Relaxed structures from a DFT study of Co substituting for Al at the coincidence interface of Al3Sc(111) with O-terminated α-quartz SiO2(0001)

They can include metastable forms and reference structures, such as a clean host or a free molecule. Learned potentials proposed many of the starting structures, and made any amorphous part.

A periodic cell (Al59CoO48Sc20Si20), relaxed in r2SCAN with the first 24 atoms held:
148
Lattice="8.6688 5.0049 0 -8.6688 5.0049 0 -0.9895 0.6145 26.0755" pbc="T T T"
Si -1.861 3.516 21.544
Si -6.321 6.066 21.567
Si 2.376 6.011 21.687
Si -1.43 8.113 21.749
O 2.099 2.583 21.96
O -2.145 4.993 22.058
O 1.904 7.372 22.425
O -1.345 9.436 22.685
O -1.459 2.54 22.798
O 2.559 5.065 23.048
O -6.461 5.19 22.994
O -0.917 7.055 22.97
Al 2.22 3.282 23.623
Al -2.137 5.674 23.707
Al 2.312 8.431 23.849
Sc 6.624 5.895 24.072
Al -0.446 3.307 24.202
Sc 0.767 5.935 24.161
Al -0.732 8.459 24.285
Al -3.807 3.241 24.42
Al 3.835 5.717 24.376
Sc -4.898 5.806 24.434
Al -7.719 5.936 24.428
Al -3.647 8.241 24.405
Sc -1.06 3.619 0.388
Al 3.339 6.052 0.417
Sc 1.836 8.51 0.433
Al 0.361 1.089 0.5
Al 1.861 3.613 0.484
Al 0.385 6.065 0.491
Al -1.094 8.596 0.469
Sc 4.698 3.528 0.644
Al -3.942 3.574 0.633
Al -5.397 6.042 0.571
Al 6.204 6.045 0.564
Al -2.516 6.094 0.61
Al -1.034 1.923 2.849
Al 0.392 4.414 2.844
Al 1.846 6.91 2.848
Al 0.401 9.431 2.846
Sc 1.849 1.921 2.867
Al -5.389 4.402 2.88
Al -2.476 4.393 2.885
Al 3.271 4.423 2.88
Al 6.187 4.417 2.914
Al -3.93 6.898 2.923
Sc -1.038 6.932 2.865
Sc 4.732 6.895 2.895
Al -2.464 2.759 5.25
Al 0.415 2.765 5.234
Al 3.302 2.758 5.243
Sc -3.914 5.248 5.237
Al -6.811 5.266 5.208
Al -1.029 5.26 5.226
Sc 1.862 5.265 5.207
Sc 7.642 5.266 5.227
Al 3.323 7.748 5.235
Al 0.417 7.764 5.202
Al 4.753 5.258 5.251
Al -2.47 7.755 5.252
Al 0.421 6.116 7.539
Sc 1.875 8.612 7.515
Al 0.405 1.099 7.591
Al -3.9 3.608 7.617
Sc -1.013 3.631 7.605
Al 1.875 3.616 7.6
Sc 4.757 3.595 7.609
Al -5.35 6.094 7.571
Al -2.493 6.089 7.608
Al 3.349 6.106 7.59
Al 6.202 6.109 7.627
Al -1.031 8.626 7.588
Al 1.89 7.057 9.823
Al -1.034 1.914 9.929
Sc 1.873 1.967 9.928
Al -5.361 4.424 9.909
Al -3.918 6.858 9.928
Sc -0.949 6.917 9.917
Al 0.407 9.476 9.886
Al 0.401 4.424 10.017
Al -2.456 4.409 10.129
Al 3.467 4.388 10.094
Al 6.267 4.425 10.107
Sc 4.74 6.928 10.051
Co 1.908 5.463 11.391
Al -6.918 5.252 12.076
Al -2.317 7.181 12.098
Sc -4.209 4.693 12.539
Al 2.101 3.503 12.63
Al 2.514 7.401 12.574
Al 0.155 6.218 12.719
Sc -0.77 1.69 12.794
O -8.322 5.087 13.324
O -3.418 6.508 13.31
O -4.596 2.83 13.446
O 0.548 3.082 13.567
O 6.239 6.356 13.739
O 1.136 7.662 13.824
O 3.262 3.145 13.904
O -0.686 5.374 14.036
Si 4.925 6.868 14.491
Si -4.361 7.139 14.496
Si 0.474 8.983 14.525
Si 0.146 4.194 14.717
O 3.914 5.739 15.063
O -5.036 5.754 15.068
O -0.971 8.554 15.093
O 1.44 4.792 15.461
O -3.422 7.778 15.634
O -3.318 2.798 15.749
O -0.701 3.272 15.724
O -7.373 4.731 15.71
Si 2.747 5.421 16.141
Si -6.032 5.424 16.311
Si -2.046 8.299 16.274
Si -2.031 3.216 16.617
O 2.334 6.824 16.861
O 6.33 4.692 17.029
O 3.256 4.346 17.244
O -2.328 4.687 17.186
O -6.252 6.796 17.151
O -5.382 4.314 17.275
O -1.495 7.209 17.333
O -1.69 2.139 17.769
Si 2.836 7.918 17.938
Si 2.815 3.054 18.11
Si -1.678 5.815 18.131
Si 6.919 5.6 18.226
O -0.223 5.34 18.638
O -0.297 10.018 18.599
O 4.127 7.313 18.679
O 1.527 3.422 19.006
O 1.656 8.234 18.997
O -4.613 7.706 19.09
O -2.693 5.959 19.369
O 5.939 5.578 19.523
Si 0.476 4.389 19.748
Si 0.583 9.217 19.689
Si 4.858 6.701 19.971
Si -3.766 6.841 20.171
O -0.627 3.486 20.485
O -0.382 8.232 20.54
O -7.359 5.353 20.565
O -3.151 2.882 20.811
O 1.191 5.384 20.813
O 3.757 5.976 20.898
O -4.805 5.9 20.992
O -2.908 7.794 21.183

A periodic cell (Al59CoO48Sc20Si20), relaxed in r2SCAN with the first 24 atoms held:
148
Lattice="8.6688 5.0049 0 -8.6688 5.0049 0 -0.9895 0.6145 26.0755" pbc="T T T"
Si -1.861 3.516 21.544
Si -6.321 6.066 21.567
Si 2.376 6.011 21.687
Si -1.43 8.113 21.749
O 2.099 2.583 21.96
O -2.145 4.993 22.058
O 1.904 7.372 22.425
O -1.345 9.436 22.685
O -1.459 2.54 22.798
O 2.559 5.065 23.048
O -6.461 5.19 22.994
O -0.917 7.055 22.97
Al 2.22 3.282 23.623
Al -2.137 5.674 23.707
Al 2.312 8.431 23.849
Sc 6.624 5.895 24.072
Al -0.446 3.307 24.202
Sc 0.767 5.935 24.161
Al -0.732 8.459 24.285
Al -3.807 3.241 24.42
Al 3.835 5.717 24.376
Sc -4.898 5.806 24.434
Al -7.719 5.936 24.428
Al -3.647 8.241 24.405
Sc -1.037 3.578 0.406
Al 3.358 6.013 0.43
Sc 1.858 8.472 0.432
Al 0.383 1.051 0.514
Al 1.884 3.572 0.487
Al 0.408 6.027 0.497
Al -1.071 8.558 0.477
Al -3.917 3.541 0.642
Al -5.375 6 0.583
Al 6.224 6.011 0.568
Al -2.487 6.057 0.607
Sc 4.724 3.489 0.651
Al -0.991 1.854 2.869
Sc 1.891 1.857 2.884
Al -5.348 4.336 2.893
Al -2.426 4.325 2.9
Al 0.433 4.348 2.861
Al 3.314 4.358 2.894
Al 6.234 4.354 2.926
Al -3.885 6.828 2.931
Al 1.888 6.843 2.857
Sc 4.779 6.831 2.907
Sc -0.996 6.861 2.877
Al 0.446 9.364 2.862
Al 3.367 2.671 5.247
Al -6.748 5.177 5.227
Sc 1.922 5.179 5.224
Al 0.474 7.673 5.22
Al 3.385 7.657 5.249
Al -2.387 2.669 5.274
Al 0.468 2.68 5.262
Sc -3.845 5.151 5.252
Al -0.963 5.163 5.266
Al 4.818 5.177 5.273
Sc 7.705 5.178 5.25
Al -2.405 7.661 5.266
Sc 1.95 8.492 7.527
Al 0.488 0.976 7.601
Al -3.812 3.453 7.618
Al 1.959 3.499 7.582
Sc 4.842 3.472 7.604
Al -5.249 5.981 7.57
Al -2.407 5.974 7.65
Al 0.503 5.999 7.596
Al 3.413 5.987 7.618
Al -0.96 8.492 7.593
Sc -0.935 3.498 7.722
Al 6.291 5.976 7.676
Al -5.22 4.306 9.816
Sc 2.015 1.822 9.888
Al 1.998 6.975 9.941
Al 0.495 9.271 9.85
Al 3.595 4.237 10.008
Al 0.562 4.336 10.007
Al -3.773 6.764 10.024
Sc -0.869 6.787 9.971
Al -0.9 1.75 10.104
Al 6.373 4.28 10.109
Sc 4.85 6.779 10.089
Al -2.359 4.251 10.419
Co 2.15 5.258 11.414
Al -7.498 5.503 12.026
Al 1.844 3.216 12.395
Al -1.872 6.148 12.442
Sc -4.565 4.744 12.5
Al 0.773 6.639 12.605
Sc -1.4 1.841 12.94
Al 3.709 5.055 13.006
O -8.774 5.28 13.337
O -3.406 6.299 13.416
O 0.393 3.097 13.492
O 5.302 6.11 13.54
O 3.542 3.346 13.692
O -0.674 5.596 13.753
O 1.008 7.926 13.815
O -4.713 3.364 13.87
Si -4.346 7.142 14.445
Si -0.114 4.275 14.488
Si 0.219 9.131 14.482
Si 4.433 7.055 14.589
O 3.295 5.86 14.898
O -5.413 6.02 14.945
O -1.347 3.36 15.106
O -1.197 8.622 15.07
O 0.971 4.746 15.597
O -7.677 4.934 15.677
O -3.54 7.698 15.714
O -3.524 2.366 16
Si 2.339 5.396 16.173
Si -6.258 5.48 16.227
Si -2.146 8.245 16.307
Si -2.171 3.098 16.492
O -5.546 4.232 16.976
O 2.124 6.751 17.012
O 3.06 4.264 17.07
O 6.231 4.587 17.14
O -2.339 4.538 17.171
O -1.512 7.081 17.229
O -6.362 6.714 17.272
O -1.433 2.047 17.465
Si 2.766 7.954 17.896
Si 2.759 3.033 18.1
Si -1.718 5.726 18.089
Si 6.945 5.61 18.164
O -0.266 5.308 18.641
O 4.115 7.457 18.625
O -0.312 9.992 18.592
O 1.532 3.455 19.041
O -4.603 7.767 19.021
O 1.695 8.342 19.024
O -2.773 5.929 19.277
O 5.963 5.783 19.436
Si 0.568 9.251 19.718
Si 0.455 4.393 19.773
Si 4.815 6.811 19.929
Si -3.784 6.862 20.112
O -0.651 3.458 20.462
O -0.369 8.229 20.546
O -7.417 5.404 20.592
O -3.199 2.946 20.828
O 1.159 5.391 20.836
O 3.71 6.016 20.801
O -4.835 5.921 20.913
O -2.886 7.787 21.112

A periodic cell (Al60O48Sc20Si20), relaxed in r2SCAN with the first 24 atoms held:
148
Lattice="8.6688 5.0049 0 -8.6688 5.0049 0 -0.9895 0.6145 26.0755" pbc="T T T"
Si -1.861 3.516 21.544
Si -6.321 6.066 21.567
Si 2.376 6.011 21.687
Si -1.43 8.113 21.749
O 2.099 2.583 21.96
O -2.145 4.993 22.058
O 1.904 7.372 22.425
O -1.345 9.436 22.685
O -1.459 2.54 22.798
O 2.559 5.065 23.048
O -6.461 5.19 22.994
O -0.917 7.055 22.97
Al 2.22 3.282 23.623
Al -2.137 5.674 23.707
Al 2.312 8.431 23.849
Sc 6.624 5.895 24.072
Al -0.446 3.307 24.202
Sc 0.767 5.935 24.161
Al -0.732 8.459 24.285
Al -3.807 3.241 24.42
Al 3.835 5.717 24.376
Sc -4.898 5.806 24.434
Al -7.719 5.936 24.428
Al -3.647 8.241 24.405
Sc -1.075 3.585 0.399
Al 3.323 6.021 0.424
Sc 1.82 8.48 0.437
Al 0.346 1.058 0.509
Al 1.842 3.582 0.49
Al 0.367 6.034 0.492
Al -1.109 8.563 0.475
Al -3.961 3.536 0.632
Sc 4.681 3.493 0.643
Al -5.409 6.004 0.581
Al 6.185 6.017 0.57
Al -2.529 6.063 0.614
Al 0.365 4.358 2.848
Al -1.064 1.862 2.871
Sc 1.822 1.866 2.873
Al -5.418 4.348 2.885
Al -2.502 4.334 2.898
Al 3.245 4.366 2.885
Al 6.163 4.364 2.925
Al -3.954 6.846 2.931
Sc 4.701 6.84 2.899
Sc -1.063 6.873 2.871
Al 1.815 6.855 2.852
Al 0.373 9.375 2.865
Al 0.364 2.691 5.241
Al 3.263 2.684 5.25
Al -6.849 5.196 5.216
Sc -3.953 5.171 5.248
Al -1.07 5.173 5.24
Sc 1.817 5.189 5.213
Al 0.372 7.686 5.217
Al 3.278 7.677 5.239
Al -2.506 2.677 5.262
Al 4.717 5.182 5.256
Sc 7.602 5.188 5.266
Al -2.507 7.674 5.259
Sc 1.82 8.531 7.54
Al 0.36 1.018 7.603
Al -3.944 3.491 7.61
Al 1.814 3.542 7.598
Sc 4.725 3.505 7.629
Al -5.374 6.005 7.578
Al -2.535 5.993 7.63
Al 0.37 5.998 7.568
Al 3.29 6.012 7.559
Al -1.071 8.514 7.606
Sc -1.079 3.517 7.66
Al 6.159 6.008 7.662
Al 1.815 6.887 9.775
Sc 1.852 1.817 9.872
Al -5.376 4.301 9.857
Al 3.259 4.28 9.913
Sc -1.071 6.819 9.936
Al -1.039 1.799 10.042
Al -3.942 6.789 10.033
Sc 4.713 6.775 10.034
Al 0.349 9.302 9.97
Al 0.427 4.367 10.059
Al 6.181 4.28 10.183
Al -2.435 4.252 10.342
Al 2.559 5.863 11.935
Al -7.25 5.43 12.118
Al 0.527 7.472 12.188
Al 2.222 3.179 12.349
Sc -4.45 4.595 12.519
Al 4.866 4.778 12.474
Al -1.708 5.953 12.527
Sc -1.071 2.019 12.961
O 3.861 3.311 13.4
O -8.596 5.441 13.428
O -3.307 6.152 13.412
O 0.778 3.255 13.462
O 5.739 5.979 13.644
O -4.525 3.108 13.736
O 0.955 8.065 13.807
O -0.795 5.382 13.917
Si -4.212 7.113 14.352
Si 0.109 4.259 14.557
Si 4.653 6.853 14.556
Si 0.277 9.276 14.582
O -5.351 6.097 14.931
O 3.52 5.787 15.024
O -0.947 3.104 15.163
O -1.14 8.799 15.166
O -3.468 7.766 15.61
O 1.127 4.819 15.666
O -7.565 4.987 15.777
O -3.321 2.394 15.916
Si 2.496 5.476 16.232
Si -6.14 5.568 16.263
Si -2.131 8.311 16.327
Si -1.963 3.042 16.458
O -5.41 4.343 17.035
O -2.132 4.535 17.03
O 2.2 6.874 16.986
O 3.145 4.388 17.237
O 6.178 4.603 17.212
O -1.521 7.118 17.227
O -6.276 6.823 17.263
O -1.379 2.035 17.572
Si 2.856 8.033 17.903
Si -1.687 5.728 18.04
Si 2.797 3.107 18.163
Si 6.952 5.595 18.226
O 4.19 7.471 18.617
O -0.313 9.923 18.599
O -0.254 5.367 18.679
O 1.782 8.392 19.049
O 1.524 3.463 19.07
O -4.589 7.787 19.09
O -2.819 5.868 19.184
O 5.998 5.776 19.518
Si 0.598 9.237 19.732
Si 0.446 4.41 19.785
Si 4.831 6.813 19.945
Si -3.767 6.809 20.097
O -0.667 3.465 20.451
O -7.433 5.424 20.601
O -0.328 8.217 20.577
O 3.694 6.022 20.782
O -3.218 2.948 20.868
O 1.142 5.386 20.872
O -4.831 5.895 20.92
O -2.85 7.723 21.09

A periodic cell (Al59CoO48Sc20Si20), relaxed in r2SCAN with the first 24 atoms held:
148
Lattice="8.6688 5.0049 0 -8.6688 5.0049 0 -0.9895 0.6145 26.0755" pbc="T T T"
Si -1.861 3.516 21.544
Si -6.321 6.066 21.567
Si 2.376 6.011 21.687
Si -1.43 8.113 21.749
O 2.099 2.583 21.96
O -2.145 4.993 22.058
O 1.904 7.372 22.425
O -1.345 9.436 22.685
O -1.459 2.54 22.798
O 2.559 5.065 23.048
O -6.461 5.19 22.994
O -0.917 7.055 22.97
Al 2.22 3.282 23.623
Al -2.137 5.674 23.707
Al 2.312 8.431 23.849
Sc 6.624 5.895 24.072
Al -0.446 3.307 24.202
Sc 0.767 5.935 24.161
Al -0.732 8.459 24.285
Al -3.807 3.241 24.42
Al 3.835 5.717 24.376
Sc -4.898 5.806 24.434
Al -7.719 5.936 24.428
Al -3.647 8.241 24.405
Sc -1.055 3.599 0.401
Al 3.343 6.033 0.425
Sc 1.839 8.491 0.437
Al 0.366 1.071 0.512
Al 1.865 3.593 0.49
Al 0.389 6.046 0.495
Al -1.088 8.577 0.475
Sc 4.704 3.508 0.65
Al -3.937 3.556 0.641
Al -5.394 6.022 0.579
Al 6.206 6.03 0.569
Al -2.509 6.075 0.613
Al -1.026 1.888 2.87
Sc 1.857 1.889 2.885
Al -5.382 4.37 2.892
Al -2.46 4.357 2.904
Al 0.401 4.382 2.857
Al 3.283 4.389 2.891
Al 6.201 4.387 2.927
Al -3.918 6.864 2.931
Sc -1.027 6.894 2.873
Al 1.853 6.876 2.856
Sc 4.742 6.865 2.908
Al 0.41 9.397 2.866
Al 3.315 2.714 5.25
Al -6.801 5.221 5.231
Sc -3.902 5.199 5.25
Sc 1.877 5.225 5.221
Al 0.42 7.715 5.226
Al 3.331 7.71 5.25
Al -2.447 2.715 5.287
Al 0.414 2.727 5.259
Al -1.015 5.208 5.264
Al 4.769 5.222 5.265
Sc 7.65 5.224 5.255
Al -2.455 7.703 5.25
Sc 1.877 8.549 7.541
Al 0.422 1.04 7.608
Al -3.878 3.533 7.643
Sc 4.802 3.523 7.592
Al 1.895 3.561 7.582
Al -5.315 6.032 7.587
Al -2.466 6.024 7.632
Al 0.443 6.052 7.599
Al 3.37 6.064 7.596
Al -1.016 8.539 7.587
Sc -0.985 3.567 7.719
Al 6.231 6.039 7.698
Al 3.459 4.321 9.85
Sc 1.9 1.901 9.881
Al -5.376 4.364 9.88
Sc -0.993 6.865 9.933
Al 1.874 6.993 9.918
Al 0.371 9.384 9.866
Al -3.88 6.813 10.005
Al -0.993 1.868 10.104
Al 0.525 4.456 10.109
Sc 4.762 6.867 10.099
Al 6.254 4.329 10.262
Al -2.421 4.357 10.261
Co 2.299 5.353 11.458
Al -7.127 5.267 12.037
Al 2.129 3.216 12.438
Sc -4.381 4.676 12.467
Al 4.349 4.839 12.473
Al -1.618 6.128 12.538
Al 2.272 7.366 12.69
Sc -1.03 1.733 13.02
O -8.508 5.147 13.328
O -3.264 6.181 13.416
O -4.76 2.95 13.532
O 0.678 3.087 13.513
O 3.79 3.279 13.49
O 5.581 5.939 13.569
O -0.761 5.383 13.865
O 1.275 7.854 14.073
Si -4.199 7.093 14.382
Si 0.056 4.211 14.524
Si 4.567 6.83 14.51
Si 0.41 9.081 14.571
O -5.301 6.022 14.945
O -1.043 3.111 15.146
O 3.469 5.787 15.066
O -1.033 8.588 15.099
O 1.092 4.736 15.647
O -3.431 7.723 15.636
O -7.601 5.009 15.744
O -3.433 2.554 15.78
Si 2.426 5.426 16.246
Si -6.159 5.532 16.25
Si -2.062 8.265 16.289
Si -2.063 3.103 16.421
O -5.468 4.274 17.002
O -2.195 4.592 17.006
O 2.118 6.802 17.037
O 6.269 4.63 17.07
O 3.123 4.345 17.227
O -6.27 6.778 17.264
O -1.493 7.139 17.296
O -1.523 2.082 17.54
Si 2.795 7.991 17.902
Si -1.686 5.726 18.056
Si 2.8 3.065 18.161
Si 6.927 5.61 18.17
O 4.144 7.454 18.609
O -0.322 10.005 18.597
O -0.253 5.303 18.653
O 1.734 8.402 19.037
O 1.536 3.421 19.084
O -4.574 7.761 19.078
O -2.796 5.851 19.221
O 5.935 5.722 19.443
Si 0.569 9.271 19.72
Si 0.461 4.384 19.784
Si 4.82 6.795 19.92
Si -3.761 6.799 20.109
O -0.648 3.456 20.473
O -7.437 5.43 20.603
O -0.359 8.242 20.552
O -3.186 2.923 20.825
O 1.154 5.389 20.849
O 3.701 6.022 20.795
O -4.832 5.887 20.923
O -2.859 7.72 21.107

A periodic cell (Al60O48Sc20Si20), relaxed in r2SCAN with the first 24 atoms held:
148
Lattice="8.6688 5.0049 0 -8.6688 5.0049 0 -0.9895 0.6145 26.0755" pbc="T T T"
Si -1.861 3.516 21.544
Si -6.321 6.066 21.567
Si 2.376 6.011 21.687
Si -1.43 8.113 21.749
O 2.099 2.583 21.96
O -2.145 4.993 22.058
O 1.904 7.372 22.425
O -1.345 9.436 22.685
O -1.459 2.54 22.798
O 2.559 5.065 23.048
O -6.461 5.19 22.994
O -0.917 7.055 22.97
Al 2.22 3.282 23.623
Al -2.137 5.674 23.707
Al 2.312 8.431 23.849
Sc 6.624 5.895 24.072
Al -0.446 3.307 24.202
Sc 0.767 5.935 24.161
Al -0.732 8.459 24.285
Al -3.807 3.241 24.42
Al 3.835 5.717 24.376
Sc -4.898 5.806 24.434
Al -7.719 5.936 24.428
Al -3.647 8.241 24.405
Sc -1.068 3.586 0.398
Al 3.329 6.019 0.424
Sc 1.826 8.48 0.432
Al 0.352 1.058 0.506
Al 1.85 3.582 0.485
Al 0.374 6.033 0.491
Al -1.102 8.564 0.473
Al -3.954 3.539 0.633
Sc 4.688 3.492 0.643
Al -5.405 6.006 0.577
Al 6.19 6.017 0.567
Al -2.521 6.064 0.61
Al 0.376 4.358 2.847
Al 1.826 6.851 2.847
Al -1.053 1.864 2.862
Sc 1.831 1.866 2.867
Al -5.405 4.349 2.882
Al -2.489 4.336 2.897
Al 3.258 4.365 2.883
Al 6.173 4.363 2.921
Al -3.943 6.845 2.929
Sc 4.712 6.84 2.898
Sc -1.052 6.871 2.869
Al 0.383 9.374 2.857
Al 0.379 2.696 5.231
Al 3.28 2.686 5.244
Al -6.836 5.198 5.208
Sc -3.939 5.173 5.249
Al -1.055 5.18 5.242
Sc 1.836 5.188 5.212
Sc 7.615 5.194 5.247
Al 0.384 7.687 5.212
Al 3.293 7.678 5.233
Al -2.489 2.682 5.258
Al 4.732 5.182 5.252
Al -2.49 7.675 5.254
Sc 1.84 8.534 7.512
Al 0.362 1.009 7.593
Al -3.922 3.501 7.614
Al 1.839 3.533 7.591
Sc 4.745 3.508 7.621
Al -5.35 6.009 7.573
Al -2.504 6.002 7.63
Al 0.399 6.01 7.575
Al 3.306 6.014 7.576
Al -1.059 8.508 7.584
Sc -1.052 3.531 7.656
Al 6.171 6.012 7.652
Sc 1.855 1.798 9.849
Al 1.836 6.967 9.778
Al -5.379 4.316 9.854
Al 3.316 4.262 9.922
Al 0.328 9.342 9.889
Al -1.054 1.814 10.023
Al 0.431 4.322 10.041
Al -3.922 6.801 10.025
Sc -1.026 6.811 9.963
Sc 4.706 6.805 10.027
Al 6.218 4.288 10.163
Al -2.44 4.279 10.258
Al 2.034 5.562 11.833
Al -7.128 5.227 12.05
Al 2.23 2.965 12.367
Al 4.752 4.635 12.405
Sc -4.328 4.712 12.415
Al -1.567 6.136 12.593
Sc -0.967 1.812 12.921
Al 2.245 7.845 12.881
O 3.855 3.244 13.421
O -8.527 5.207 13.365
O -4.681 2.973 13.542
O 0.783 3.092 13.485
O 5.63 5.907 13.534
O -3.22 6.132 13.498
O -0.659 5.37 13.876
Si -4.183 7.078 14.401
O 1.327 8.029 14.366
Si 0.141 4.18 14.528
Si 4.613 6.798 14.476
Si 0.367 9.247 14.692
O 3.491 5.778 15.026
O -5.339 6.083 14.972
O -0.976 3.095 15.128
O -1.08 8.71 15.154
O -3.452 7.772 15.638
O 1.164 4.69 15.664
O -3.367 2.5 15.75
O -7.691 5.237 15.834
Si 2.485 5.422 16.243
Si -6.183 5.597 16.29
Si -2.097 8.303 16.326
Si -2.013 3.085 16.395
O -5.524 4.273 16.951
O -2.172 4.576 16.979
O 2.154 6.782 17.042
O 6.213 4.632 17.149
O 3.195 4.363 17.236
O -1.513 7.136 17.271
O -6.192 6.798 17.351
O -1.485 2.079 17.532
Si 2.794 8.001 17.888
Si -1.705 5.725 18.038
Si 2.837 3.118 18.202
Si 6.928 5.63 18.197
O 4.157 7.506 18.603
O -0.329 10 18.608
O -0.28 5.331 18.669
O 1.728 8.401 19.022
O 1.543 3.485 19.073
O -4.559 7.832 19.147
O -2.839 5.855 19.181
O 5.951 5.779 19.474
Si 0.57 9.267 19.722
Si 0.446 4.408 19.788
Si 4.81 6.833 19.922
Si -3.762 6.801 20.116
O -0.656 3.455 20.461
O -7.435 5.427 20.603
O -0.356 8.238 20.555
O -3.21 2.95 20.848
O 3.682 6.038 20.768
O 1.134 5.397 20.869
O -4.836 5.883 20.918
O -2.849 7.7 21.117

A periodic cell (Al59CoO48Sc20Si20, net moment 1.1 μB), relaxed in r2SCAN with the first 24 atoms held:
148
Lattice="8.6688 5.0049 0 -8.6688 5.0049 0 -0.9895 0.6145 26.0755" pbc="T T T"
Si -1.861 3.516 21.544
Si -6.321 6.066 21.567
Si 2.376 6.011 21.687
Si -1.43 8.113 21.749
O 2.099 2.583 21.96
O -2.145 4.993 22.058
O 1.904 7.372 22.425
O -1.345 9.436 22.685
O -1.459 2.54 22.798
O 2.559 5.065 23.048
O -6.461 5.19 22.994
O -0.917 7.055 22.97
Al 2.22 3.282 23.623
Al -2.137 5.674 23.707
Al 2.312 8.431 23.849
Sc 6.624 5.895 24.072
Al -0.446 3.307 24.202
Sc 0.767 5.935 24.161
Al -0.732 8.459 24.285
Al -3.807 3.241 24.42
Al 3.835 5.717 24.376
Sc -4.898 5.806 24.434
Al -7.719 5.936 24.428
Al -3.647 8.241 24.405
Sc -1.076 3.612 0.404
Al 3.321 6.048 0.435
Sc 1.816 8.505 0.449
Al 0.344 1.083 0.517
Al 1.838 3.612 0.511
Al 0.365 6.06 0.51
Al -1.113 8.588 0.486
Al -5.416 6.033 0.59
Al 6.178 6.041 0.586
Al -2.536 6.089 0.629
Sc 4.676 3.523 0.665
Al -3.962 3.562 0.652
Al -1.072 1.913 2.878
Sc 1.812 1.911 2.897
Al -5.432 4.389 2.921
Al -2.508 4.383 2.922
Al 0.353 4.403 2.885
Al 3.23 4.412 2.922
Sc -1.074 6.921 2.897
Al 1.807 6.898 2.888
Sc 4.69 6.883 2.937
Al 0.364 9.419 2.884
Al 6.14 4.404 2.957
Al -3.968 6.887 2.957
Al -2.513 2.752 5.285
Al 0.359 2.759 5.277
Al 3.253 2.754 5.289
Sc -3.971 5.227 5.291
Al 4.69 5.245 5.324
Al -6.868 5.253 5.258
Al -1.075 5.254 5.277
Sc 1.814 5.265 5.297
Sc 7.582 5.263 5.268
Al -2.535 7.747 5.292
Al 3.263 7.736 5.307
Al 0.367 7.755 5.252
Al 0.322 1.06 7.645
Al 1.787 3.603 7.634
Al -5.428 6.07 7.619
Al -2.572 6.059 7.64
Al -1.091 8.594 7.586
Sc 1.796 8.586 7.589
Al -3.978 3.568 7.689
Sc -1.081 3.603 7.66
Sc 4.654 3.584 7.708
Al 0.402 6.101 7.699
Al 6.105 6.095 7.671
Al 3.153 6.088 7.873
Sc 1.816 1.971 9.904
Al 6.29 4.475 9.944
Sc -1.115 6.912 9.889
Al -1.043 1.923 10.03
Al -5.519 4.316 9.964
Al -4.002 6.846 10.02
Al 0.402 9.299 9.976
Al 0.427 4.567 10.072
Sc 4.721 6.946 10.114
Al -2.443 4.36 10.198
Co 1.668 6.88 10.214
Al 3.112 4.613 10.356
Al -7.055 5.421 12.083
Al -2.472 7.555 12.175
Al 5.158 4.897 12.274
Al 2.436 7.905 12.262
Al 0.048 6.686 12.375
Al 2.299 2.979 12.492
Sc -4.234 4.883 12.46
Sc -0.917 1.951 12.883
O 0.706 3.267 13.335
O -4.757 3 13.405
O -8.506 5.297 13.359
O -3.323 6.488 13.405
O 5.785 6.184 13.518
O 1.081 7.86 13.601
O -0.384 5.601 13.696
O 3.268 3.092 13.97
Si 0.17 4.334 14.444
Si 4.617 6.93 14.406
Si 0.417 9.099 14.45
Si -4.299 7.115 14.554
O 3.56 5.827 14.944
O -1.027 3.334 15.033
O -4.977 5.738 15.125
O -0.956 8.56 15.095
O 1.203 4.731 15.612
O -7.378 4.785 15.631
O -3.414 2.686 15.683
O -3.418 7.798 15.706
Si 2.557 5.42 16.162
Si -2.029 3.204 16.33
Si -6.047 5.43 16.299
Si -2.014 8.301 16.29
O 2.209 6.808 16.931
O -2.181 4.659 16.987
O 6.353 4.697 17.026
O -5.438 4.288 17.248
O 3.206 4.348 17.185
O -6.278 6.792 17.152
O -1.452 7.191 17.32
O -1.472 2.136 17.412
Si 2.787 7.918 17.957
Si 2.808 3.058 18.091
Si 7.002 5.686 18.119
Si -1.668 5.769 18.059
O -0.242 5.319 18.648
O 4.118 7.342 18.645
O -0.248 10.063 18.554
O 1.535 3.429 19.005
O -4.596 7.726 19.045
O 1.659 8.258 19.051
O -2.777 5.873 19.225
O 6.03 5.775 19.416
Si 0.571 9.256 19.695
Si 0.473 4.378 19.756
Si 4.853 6.755 19.948
Si -3.764 6.806 20.104
O -0.638 3.464 20.468
O -0.402 8.273 20.526
O -7.393 5.391 20.578
O -3.184 2.923 20.824
O 1.186 5.379 20.817
O -4.824 5.896 20.935
O 3.752 5.984 20.853
O -2.869 7.732 21.108
